Relaxed structures: CdTe/CdSe0.5625Te0.4375 on CdTe(001)

Each layer is strained to the substrate's lattice, and an alloy is one quasirandom cell.

A superlattice of the two layers (Cd48Se15Te33), relaxed in r2SCAN:
96
Lattice="9.232 0 0 0 9.232 0 0 0 37.3661" pbc="T T T"
Cd 9.23 0.01 0.717
Cd 4.619 0.075 0.763
Cd 4.597 4.541 0.809
Cd 0.016 4.608 0.757
Te 2.295 0.016 2.375
Te 6.938 0.016 2.376
Te 2.292 4.601 2.427
Te 6.938 4.601 2.391
Cd 6.94 2.305 4.041
Cd 2.308 6.937 4.017
Cd 6.924 6.927 4.007
Cd 2.292 2.295 4.052
Te 4.619 2.304 5.665
Te 9.229 2.304 5.695
Te 4.619 6.927 5.654
Te 9.229 6.928 5.657
Cd 0 4.626 7.311
Cd 4.617 4.619 7.3
Cd 4.618 9.229 7.305
Cd 9.231 9.221 7.316
Te 2.311 4.618 8.946
Te 6.922 4.618 8.947
Te 2.311 9.23 8.948
Te 6.922 9.23 8.948
Cd 2.308 2.308 10.589
Cd 6.925 2.306 10.586
Cd 2.307 6.924 10.59
Cd 6.925 6.926 10.587
Te 4.618 2.303 12.226
Te 9.23 2.303 12.228
Te 4.618 6.929 12.219
Te 9.23 6.929 12.227
Cd 4.626 4.62 13.85
Cd 0.002 -0.001 13.879
Cd 9.222 4.616 13.86
Cd 4.615 9.227 13.87
Te 2.313 4.625 15.468
Te 6.919 4.625 15.506
Te 2.313 9.224 15.515
Te 6.92 9.223 15.514
Cd 2.336 2.331 17.111
Cd 6.896 2.309 17.135
Cd 2.308 6.901 17.145
Cd 6.923 6.923 17.169
Te 0.01 2.335 18.718
Te 4.605 2.331 18.791
Te 0.011 6.899 18.787
Te 4.604 6.899 18.794
Cd 0.085 0.032 20.331
Cd 9.225 4.584 20.422
Cd 4.526 9.23 20.385
Cd 4.623 4.616 20.47
Se 2.286 0.018 21.844
Se 2.29 4.598 21.825
Te 6.942 0.016 21.876
Se 6.942 4.596 21.875
Cd 2.225 6.914 23.189
Cd 2.299 2.319 23.257
Cd 7.016 6.83 23.346
Cd 6.929 2.396 23.409
Se 0.054 2.325 24.723
Se 4.56 2.324 24.716
Se 0.06 6.91 24.749
Te 4.564 6.91 24.77
Cd 0.1 0.013 26.115
Cd 0.111 4.606 26.142
Cd 4.509 0.116 26.228
Cd 4.499 4.501 26.257
Se 2.268 0.036 27.695
Te 6.956 0.04 27.671
Se 2.268 4.581 27.708
Te 6.956 4.578 27.68
Cd 2.298 6.92 29.053
Cd 2.211 2.314 29.158
Cd 6.927 6.929 29.241
Cd 7.033 2.305 29.354
Se 0.066 2.328 30.765
Te 4.563 2.323 30.759
Te 0.058 6.91 30.778
Te 4.555 6.906 30.77
Cd 0.117 0.108 32.245
Cd 0.029 4.514 32.317
Cd 4.498 0.005 32.36
Cd 4.593 4.606 32.426
Se 6.963 4.572 33.745
Se 2.267 0.039 33.832
Te 6.961 0.036 33.765
Se 2.272 4.577 33.804
Cd 2.181 6.912 35.138
Cd 7.058 6.822 35.191
Cd 2.299 2.322 35.272
Cd 6.932 2.401 35.32
Te 4.606 6.903 36.622
Se 0.012 2.329 36.696
Se 4.603 2.329 36.674
Se 0.018 6.904 36.704
